Relaxed surfaces of Ge4Se3S (Pm)

Miller indices refer to the conventional cell with roughly a = 4.5 Å, b = 3.8 Å, c = 10.9 Å, beta = 90.2°. A slab's termination, or an adsorbate's site, needn't be the most stable one. Unless it was free, the lattice is the bulk crystal's, which may come from another functional.

A (100) slab (12 Ge, 3 S and 9 Se atoms), relaxed in r2SCAN with the first 10 atoms held:
24
Lattice="3.7405 0 0 0 11.0785 0 0 0 28.9551" pbc="T T F"
Ge 0 5.685 11.605
Ge 0 0.091 12.695
Se 1.87 5.947 13.313
Se 0 2.55 13.441
Ge 1.87 8.439 13.909
Ge 1.87 2.777 15.158
Se 0 8.204 15.622
S 1.87 0.442 15.787
Ge 0 5.715 16.26
Ge 0 0.12 17.35
Ge 0 4.652 7.578
Se 0 2.428 8.827
Se 1.87 5.659 8.977
Ge 1.87 8.234 9.16
Ge 1.87 2.787 10.549
Se 0 8.181 10.884
S 1.87 0.434 11.137
Se 1.87 5.984 17.981
Se 0 2.608 18.108
Ge 1.87 8.483 18.512
Ge 1.87 2.619 19.829
S 1.87 0.191 19.974
Se 0 8.167 20.239
Ge 0 10.453 21.336
